Relaxed structures: amorphous Si24Se76

A learned potential made each cell by melting and quenching, and DFT then relaxed it at 0 K.

A cell of the glass, with its volume free (76 Se and 24 Si atoms), relaxed in r2SCAN+rVV10:
100
Lattice="14.4949 0 0 0 14.4949 0 0 0 14.4949" pbc="T T T"
Se 8.064 3.67 0.184
Se 9.543 0.338 0.384
Si 12.314 10.562 0.44
Se 7.158 11.982 0.376
Se 1.286 6.502 0.909
Si 5.705 10.34 1.1
Si 6.028 13.832 1.139
Se 12.915 0.501 1.341
Se 0.477 4.259 1.258
Se 10.475 9.547 1.333
Se 3.748 13.63 1.333
Si 11.608 7.627 1.756
Se 6.931 8.59 1.943
Se 13.346 11.749 2.091
Si 10.81 0.369 2.295
Se 10.116 6.124 2.643
Se 4.558 10.96 2.97
Se 1.728 1.873 3.078
Se 6.942 14.431 3.118
Se 13.378 7.885 3.171
Se 5.216 1.634 3.483
Si 0.901 3.968 3.477
Se 10.394 2.099 3.724
Se 7.17 4.739 3.707
Si 13.57 10.112 3.671
Se 10.407 13.114 3.695
Si 6.025 9.455 3.864
Se 2.373 5.593 4.05
Se 1.227 10.442 4.357
Se 9.389 7.405 4.556
Se 13.52 4.129 4.778
Se 1.351 0.58 5.021
Se 6.067 3.046 5.059
Se 5.009 7.838 5.087
Si 10.213 0.351 5.19
Se 7.218 10.873 5.266
Si 8.372 5.536 5.452
Se 12.44 10.587 5.632
Si 0.108 10.703 6.32
Se 8.295 0.341 6.435
Se 2.117 5.643 6.419
Se 9.899 4.141 6.469
Se 4.858 0.528 6.586
Se 2.734 1.568 6.626
Si 14.471 4.844 6.725
Se 3.837 11.046 6.766
Se 11.774 0.254 6.865
Si 5.131 9.158 6.961
Se 7.371 9.569 7.239
Se 0.729 12.717 7.228
Se 6.995 5.915 7.262
Se 12.878 6.302 7.571
Se 0.601 9.01 7.73
Se 0.076 2.95 8.022
Si 9.842 0.159 8.096
Si 8.653 4.72 8.295
Si 2.626 9.88 8.337
Se 4.077 8.145 8.715
Se 4.801 14.388 8.906
Se 5.991 12.381 8.986
Se 9.768 12.611 9.123
Se 7.681 2.876 9.242
Se 10.086 6.038 9.55
Si 0.661 12.408 9.492
Se 9.7 1.771 9.747
Se 1.362 6.058 9.666
Si 1.257 3.777 9.811
Si 13.555 6.193 9.77
Se 3.394 2.971 9.859
Se 0.984 0.122 10.068
Se 13.045 11.825 10.141
Se 2.278 10.98 10.303
Se 4.735 4.91 10.416
Se 7.806 12.909 10.383
Se 12.623 4.375 10.838
Se 13.017 8.123 10.889
Se 6.436 9.155 10.954
Se 9.104 6.703 11.629
Se 8.708 8.988 11.582
Se 0.089 3.318 11.699
Se 12.199 0.476 11.954
Se 6.296 4.275 11.971
Se 3.871 13.284 12.08
Si 1.781 14.188 12.141
Si 12.975 12.829 12.204
Se 5.19 8.173 12.668
Se 9.691 3.625 12.909
Se 1.159 6.54 13.082
Si 13.592 7.585 13.072
Se 11.277 11.778 13.323
Se 0.484 12.684 13.289
Se 2.176 1.561 13.42
Si 3.99 0.223 13.831
Se 6.094 1.009 14.042
Se 4.132 9.791 14.019
Si 11.567 1.041 14.08
Se 11.64 3.315 14.178
Se 6.68 5.424 14.171
Se 11.945 6.519 14.249
Se 14.165 9.479 14.172

A cell of the glass, with its volume free (76 Se and 24 Si atoms), relaxed in r2SCAN+rVV10:
100
Lattice="14.7644 0 0 0 14.7644 0 0 0 14.7644" pbc="T T T"
Se 12.696 7.499 0.105
Si 14.738 6.473 0.39
Si 14.176 13.822 0.447
Se 1.386 12.713 0.613
Se 1.493 8.141 0.8
Se 10.602 5.093 1.113
Si 4.731 5.31 1.557
Se 6.901 6.014 1.647
Se 5.281 11.265 1.592
Se 10.676 12.117 1.628
Se 4.46 3.069 1.861
Se 8.305 11.797 1.922
Si 11.508 7.001 1.992
Se 0.441 5.06 2.12
Se 9.876 8.556 2.275
Se 7.716 0.713 2.4
Se 4.035 14.628 2.387
Se 4.68 9.128 2.513
Si 2.008 13.594 2.623
Se 13.27 14.005 2.559
Si 1.67 6.897 2.682
Se 9.273 4.226 2.855
Se 13.374 10.091 2.879
Si 11.106 10.367 3.021
Se 0.471 0.357 3.328
Si 4.606 12.623 3.311
Se 3.746 6.252 3.397
Si 7.957 13.463 3.48
Se 10.788 2.616 3.797
Se 12.566 6.489 3.939
Se 2.601 11.933 4.115
Si 8.97 1.326 4.204
Si 13.693 8.423 4.394
Se 1.203 8.19 4.503
Se 5.143 9.299 4.814
Se 6.236 12.859 4.892
Se 9.612 14.028 4.957
Se 4.385 3.431 5.137
Se 10.488 11.017 5.127
Se 7.352 8.813 5.196
Se 5.656 1.56 5.558
Se 9.406 5.784 5.729
Se 7.835 2.541 5.768
Se 7.241 6.452 5.886
Se 10.887 8.951 6.194
Se 13.214 8.98 6.559
Se 0.156 12.247 6.815
Se 2.772 0.284 6.877
Se 0.846 5.846 6.939
Se 12.452 4.828 7.059
Se 3.174 6.299 7.105
Se 4.195 4.265 7.421
Se 1.744 10.609 7.36
Se 11.702 1.319 7.695
Se 0.75 14.244 7.846
Se 10.647 6.201 7.861
Se 8.731 8.388 8.545
Se 5.906 1.249 8.709
Si 12.544 3.2 8.678
Si 3.992 14.742 8.792
Se 0.829 9.184 8.987
Se 9.246 13.752 8.996
Se 0.018 2.924 9.134
Si 0.455 5.184 9.089
Se 4.557 12.566 9.194
Si 10.835 0.494 9.631
Se 6.949 7.527 9.867
Se 13.523 6.354 10.119
Se 11.315 10.909 10.235
Se 2.206 5.793 10.449
Si 9.55 9.49 10.408
Se 2.708 0.76 10.521
Se 9.72 2.16 10.691
Se 11.544 3.682 10.696
Se 12.664 14.339 10.678
Si 9.6 12.36 10.77
Se 6.5 0.504 10.91
Si 1.64 9.988 10.959
Se 7.845 10.923 10.963
Si 3.582 12.145 11.222
Se 1.283 12.216 11.23
Se 3.879 9.875 11.423
Si 0.441 6.603 11.65
Si 7.95 7.216 11.921
Se 10.13 7.836 11.869
Si 4.465 0.541 11.959
Se 0.381 8.757 12.451
Se 7.562 5.113 12.707
Se 9.645 13.437 12.79
Si 11.827 14.094 12.792
Se 4.443 13.272 13.04
Se 3.99 2.447 13.112
Se 0.357 5.122 13.382
Se 6.865 8.473 13.512
Se 13.062 12.434 13.783
Se 11.953 1.229 14.052
Se 14.313 1.121 14.214
Se 4.141 5.997 14.242
Si 6.396 6.375 14.217
Se 5.71 2.47 14.73

A cell of the glass, with its volume free (76 Se and 24 Si atoms), relaxed in r2SCAN+rVV10:
100
Lattice="14.6127 0 0 0 14.6127 0 0 0 14.6127" pbc="T T T"
Si 7.955 1.473 0.017
Se 4.748 10.339 0.079
Se 10.27 9.342 0.194
Se 0.234 4.046 0.275
Se 11.384 5.639 0.263
Si 3.101 14.279 0.737
Se 3.008 1.931 0.95
Si 10.031 3.949 0.961
Se 5.723 4.432 1.248
Se 11.54 2.255 1.285
Si 12.802 4.146 1.263
Se 8.046 11.675 1.374
Si 14.06 10.527 1.478
Se 12.529 12.269 1.474
Se 1.014 13.776 1.506
Se 4.977 13.371 1.636
Se 8.982 8.034 1.693
Se 13.046 8.505 1.777
Se 5.321 9.038 1.971
Se 7.729 1.292 2.288
Si 7.49 9.675 2.344
Si 0.736 4.701 2.408
Se 1.702 6.774 2.36
Si 7.127 3.45 2.771
Se 9.029 4.694 2.899
Se 13.303 4.719 3.399
Se 0.756 10.556 3.364
Se 2.179 3.425 3.63
Si 12.399 12.411 3.775
Si 13.606 9.208 3.902
Si 4.812 13.403 3.907
Se 10.653 13.734 4.453
Se 5.868 3.764 4.645
Si 1.474 6.842 4.611
Se 7.659 9.631 4.645
Se 7.006 13.362 4.601
Se 3.387 0.36 4.675
Se 14.131 13.558 4.75
Se 11.878 10.419 4.777
Se 4.133 11.387 4.752
Se 3.142 8.297 5.062
Se 14.059 7.608 5.431
Si 6.324 11.33 5.397
Se 1.616 4.734 5.55
Si 12.332 14.338 5.915
Se 12.667 1.967 6.194
Se 10.275 5.707 6.403
Se 7.409 3.799 6.466
Se 2.959 13.666 6.687
Se 11.035 7.856 6.992
Si 3.269 8.244 7.329
Se 5.506 7.767 7.502
Se 7.048 1.754 7.583
Se 8.9 8.482 7.692
Se 6.661 11.454 7.67
Se 10.08 12.204 7.761
Se 1.476 0.367 7.906
Se 12.248 13.195 7.911
Se 1.754 6.693 8.127
Se 11.563 2.308 8.263
Se 3.688 3.463 8.532
Se 13.91 9.8 8.536
Se 3.194 10.187 8.538
Se 9.77 5.01 8.559
Si 5.45 9.744 8.621
Si 5.606 2.449 9.223
Se 13.218 6.114 9.317
Si 0.147 7.82 9.338
Si 2.842 1.495 9.378
Se 8.6 6.962 9.445
Se 4.771 0.465 10.043
Se 12.882 1.486 9.958
Se 9.503 12.014 9.982
Se 14.56 3.159 10.427
Se 6.892 3.751 10.613
Se 4.191 6.567 10.584
Se 8.312 13.98 10.552
Se 6.447 9.765 10.701
Si 14.029 10.267 10.79
Se 0.321 12.396 10.84
Se 10.874 8.529 10.923
Se 1.57 1.691 11.27
Se 12.063 6.581 11.334
Se 0.754 8.486 11.41
Si 5.501 5.146 11.795
Si 5.385 8.051 11.837
Se 9.83 0.505 11.889
Se 12.117 10.303 12.017
Se 13.856 13.411 12.688
Se 6.898 6.644 12.848
Se 3.815 4.15 12.965
Se 3.008 13.373 13.236
Se 3.757 8.788 13.251
Se 6.006 1.155 13.498
Se 8.676 3.484 13.83
Se 8.508 10.572 13.921
Si 0.96 12.761 14.065
Se 9.38 14.386 14.099
Se 0.771 10.476 14.251
Si 4.828 2.827 14.516

A cell of the glass, with its volume free (76 Se and 24 Si atoms), relaxed in r2SCAN+rVV10:
100
Lattice="14.6031 0 0 0 14.6031 0 0 0 14.6031" pbc="T T T"
Se 10.365 14.206 -0.001
Se 3.058 6.129 0.164
Si 12.408 10.375 0.477
Se 13.113 8.22 0.673
Si 10.116 12.09 0.83
Si 8.249 14.324 0.839
Si 7.437 2.973 0.982
Si 0.612 1.466 1.319
Se 2.346 14.567 1.259
Se 5.213 3.385 1.426
Se 1.337 3.628 1.428
Se 10.79 4.229 1.403
Se 8.504 4.934 1.374
Se 2.082 9.232 1.41
Se 7.994 12.216 1.68
Se 5.639 6.779 2.338
Se 11.738 11.511 2.343
Se 8.134 1.368 2.449
Se 11.651 5.907 2.778
Se 13.574 1.113 2.887
Se 8.74 8.687 2.852
Se 6.397 8.877 2.97
Se 0.698 10.325 2.979
Se 5.065 14.03 3.408
Si 2.857 0.023 3.478
Se 3.586 10.878 4.039
Se 4.454 5.663 4.114
Se 14.396 8.586 4.299
Se 2.379 2.096 4.376
Si 0.434 0.892 4.642
Se 1.364 13.394 4.693
Si 11.059 5.341 4.912
Se 5.336 12.233 4.912
Si 9.082 8.374 5.106
Se 11.029 3.077 5.237
Se 3.73 7.928 5.433
Se 9.386 12.763 5.392
Se 5.767 4.438 5.615
Se 14.336 4.762 5.682
Se 9.078 6.16 5.73
Se 10.955 9.543 5.728
Se 12.686 6.395 6.16
Se 2.816 10.206 6.222
Si 0.552 9.314 6.357
Se 7.487 9.445 6.36
Si 12.94 3.164 6.509
Se 7.718 14.024 6.485
Si 9.296 10.835 6.643
Se 14.055 1.175 6.661
Se 13.847 11.113 6.943
Se 5.943 6.018 7.369
Se 3.672 6.713 7.441
Se 3.307 3.159 7.857
Se 0.785 7.809 7.911
Se 11.095 0.048 8.068
Se 2.751 14.099 8.05
Si 8.849 0.391 8.252
Se 8.812 2.664 8.523
Se 12.502 3.708 8.697
Se 9.803 11.254 8.819
Se 5.93 11.302 8.871
Si 10.967 2.088 9.113
Se 1.521 3.967 9.109
Si 14.325 11.058 9.182
Se 12.422 7.866 9.492
Se 1.977 10.663 9.511
Se 4.751 2.323 9.55
Si 3.02 0.865 9.849
Si 7.888 12.061 9.793
Si 1.879 12.917 9.802
Se 14.204 13.18 10.015
Se 10.183 7.703 10.121
Se 7.875 14.295 10.192
Se 1.046 1.981 10.31
Se 6.533 7.87 10.322
Se 12.928 9.945 10.57
Si 6.1 10.087 10.8
Se 3.327 6.367 10.953
Se 11.186 1.423 11.288
Se 3.02 13.896 11.535
Se 7.838 11.1 11.855
Si 5.202 7.109 12.019
Se 4.22 10.322 12.037
Se 9.525 4.559 12.11
Se 10.106 6.786 12.304
Se 11.615 3.419 12.426
Se 1.154 8.525 12.477
Se 0.175 5.006 12.616
Si 1.954 6.423 12.777
Se 3.295 2.913 12.85
Se 6.261 5.34 13.006
Se 7.724 2.192 13.432
Se 5.092 8.775 13.591
Se 14.484 1.439 13.743
Si 1.212 3.312 13.768
Se 6.644 0.123 13.889
Se 10.496 10.478 13.853
Si 4.455 4.417 14.104
Se 14.223 11.355 14.087
Si 0.383 9.245 14.469

A cell of the glass, with its volume free (76 Se and 24 Si atoms), relaxed in r2SCAN+rVV10:
100
Lattice="14.9612 0 0 0 14.9612 0 0 0 14.9612" pbc="T T T"
Si 7.673 0.842 0.032
Se 12.123 12.444 0.129
Se 13.871 0.593 0.38
Si 7.12 8.607 0.419
Se 6.088 10.644 0.464
Se 10.566 5.679 0.881
Si 9.851 7.843 1.032
Se 0.687 12.541 1.044
Se 2.577 9.457 1.108
Si 0.293 4.953 1.174
Se 3.165 0.518 1.317
Se 7.108 2.627 1.36
Se 11.601 9.205 1.533
Se 8.634 14.432 1.602
Si 12.672 6.099 1.702
Se 2.065 6.136 2.022
Se 10.708 2.555 2.154
Se 4.648 13.943 2.152
Se 8.014 7.947 2.407
Si 8.708 1.537 2.573
Se 13.691 4.312 2.714
Se 5.167 5.416 3.146
Se 12.519 7.808 3.207
Se 11.785 0.969 3.534
Se 2.358 2.662 3.542
Si 3.01 4.836 3.63
Se 3.394 12.428 3.606
Se 0.444 14.5 4.542
Se 5.103 11.278 4.608
Se 8.295 1.66 4.805
Se 11.104 4.812 5.133
Se 6.242 5.181 5.231
Si 10.503 1.372 5.368
Se 13.176 11.528 5.366
Si 1.797 3.12 5.717
Se 2.439 5.297 5.821
Si 14.885 12.896 6.046
Se 14.528 2.816 6.121
Se 14.861 8.023 6.133
Se 5.431 7.074 6.338
Se 7.27 8.581 6.411
Se 10.846 14.358 6.429
Si 0.514 0.776 6.497
Se 1.491 11.283 6.536
Se 11.299 6.615 6.603
Si 14.457 10.186 6.739
Se 5.382 12.393 6.695
Se 7.605 13.17 6.721
Se 11.159 3.038 6.792
Se 2.627 1.478 7.082
Se 9.965 10.266 7.315
Se 13.445 6.735 7.519
Se 8.371 5.299 7.936
Se 14.567 14.215 7.925
Si 8.015 7.551 8.313
Se 8.752 12.035 8.394
Se 11.258 0.335 8.565
Se 13.33 10.596 8.674
Se 4.692 4.258 8.789
Se 9.898 8.666 9.026
Se 9.284 1.375 9.263
Si 6.689 5.201 9.461
Se 6.526 7.407 10.035
Se 14.015 2.168 10.198
Se 11.183 4.502 10.227
Se 0.029 9.987 10.287
Se 8.031 14.687 10.397
Si 5.027 3.338 10.84
Se 4.432 1.129 10.938
Se 7.246 3.787 11.166
Se 12.875 7.463 11.237
Si 13.135 3.963 11.294
Se 14.573 5.763 11.294
Se 10.973 6.254 11.825
Se 11.741 10.763 11.794
Se 0.678 1.621 11.87
Se 11.591 14.545 11.905
Si 14.003 10.952 12.109
Si 9.338 14.71 12.265
Se 3.75 4.419 12.378
Se 14.72 13.136 12.35
Si 11.173 12.607 13.028
Se 4.59 8.142 13.097
Si 4.473 1.082 13.224
Se 3.096 11.456 13.203
Se 8.91 12.68 13.273
Se 12.606 3.259 13.407
Se 9.122 1.681 13.47
Si 14.552 2.179 13.824
Se 14.742 9.596 13.765
Se 2.58 0.035 13.966
Se 6.049 14.558 13.991
Se 4.84 3.189 14.074
Se 8.998 8.695 14.052
Si 4.146 9.889 14.472
Si 14.111 13.425 14.557
Si 1.448 10.852 14.688
Se 5.639 6.956 14.849
Se 1.279 3.356 14.874
Se 14.1 6.5 14.941

A cell of the glass, with its volume free (76 Se and 24 Si atoms), relaxed in r2SCAN+rVV10:
100
Lattice="14.6662 0 0 0 14.6662 0 0 0 14.6662" pbc="T T T"
Se 1.919 12.338 0.082
Si 3.59 6.634 0.171
Se 4.432 8.742 0.312
Se 13.31 3.619 0.537
Se 10.497 6.294 0.462
Se 9.036 4.458 0.782
Se 1.46 6.331 0.92
Se 4.015 11.893 0.895
Si 12.321 1.676 1.142
Se 7.617 1.146 1.216
Si 0.462 2.404 1.238
Si 2.496 4.341 1.403
Se 14.189 0.36 1.533
Se 4.663 5.052 1.467
Se 13.346 10.895 1.475
Si 9.788 0.494 1.568
Se 10.341 12.942 1.756
Se 4.3 13.951 2.261
Se 6.997 11.404 2.429
Se 7.221 7.499 2.559
Se 10.516 8.704 2.821
Se 10.982 1.799 3.01
Se 0.224 10.044 3.028
Se 4.711 2.045 3.082
Se 1.408 3.328 3.137
Si 6.933 1.577 3.344
Se 1.848 11.67 3.427
Si 5.87 13.005 3.634
Se 5.258 8.248 3.666
Se 12.967 5.332 3.933
Se 10.187 12.314 4.013
Se 7.93 3.418 4.22
Si 8.806 8.002 4.15
Si 6.332 10.183 4.25
Se 11.982 8.949 4.676
Se 12.389 12.531 4.764
Se 7.187 14.5 4.764
Se 4.32 2.837 5.305
Si 11.758 6.753 5.267
Se 9.553 6.241 5.412
Se 5.111 11.731 5.388
Se 1.178 12.603 5.523
Se 8.05 9.572 5.613
Se 1.537 5.941 5.825
Si 6.402 3.654 5.911
Si 14.061 5.14 5.922
Se 3.041 9.195 5.902
Se 12.363 14.443 6.124
Se 14.244 2.897 6.326
Se 6.214 5.886 6.376
Si 1.575 10.728 6.762
Si 1.528 7.884 7.008
Se 14.422 9.328 6.981
Se 12.689 6.305 7.325
Se 7.057 2.545 7.831
Se 4.882 0.131 8.094
Se 11.312 13.701 8.075
Si 0.91 2.938 8.167
Se 3.105 3.655 8.158
Se 8.869 4.033 8.263
Si 7.421 5.78 8.346
Se 1.211 0.731 8.651
Se 5.344 9.333 8.709
Se 2.317 11.425 8.821
Se 8.489 7.742 8.891
Si 3.319 1.524 8.996
Se 2.1 7.482 9.192
Se 12.982 12.502 9.195
Se 11.958 10.316 9.403
Si 3.226 9.45 9.587
Se 0.161 4.226 9.884
Se 5.912 5.687 10.068
Si 6.52 7.905 10.055
Se 12.601 3.471 10.186
Si 5.522 0.086 10.312
Se 9.088 11.789 10.325
Se 12.661 1.169 10.566
Se 7.676 0.618 10.839
Se 13.531 9.458 10.88
Se 5.396 12.628 11.105
Se 4.044 1.611 11.159
Si 7.594 13.075 11.463
Se 3.03 9.874 11.824
Se 0.426 13.584 11.828
Se 9.055 5.506 11.952
Se 6.703 8.708 12.177
Si 9.877 11.471 12.459
Se 13.858 0.836 12.574
Se 3.76 6.232 12.588
Si 4.508 8.392 12.727
Si 12.411 10.083 12.804
Se 10.261 9.272 12.932
Se 11.955 12.314 12.916
Se 2.459 13.765 12.86
Se 11.082 5.331 13.009
Se 8.228 12.588 13.604
Se 7.519 4.84 13.761
Se 10.838 0.921 14.248
Se 13.892 9.352 14.37
Se 2.226 2.681 14.491
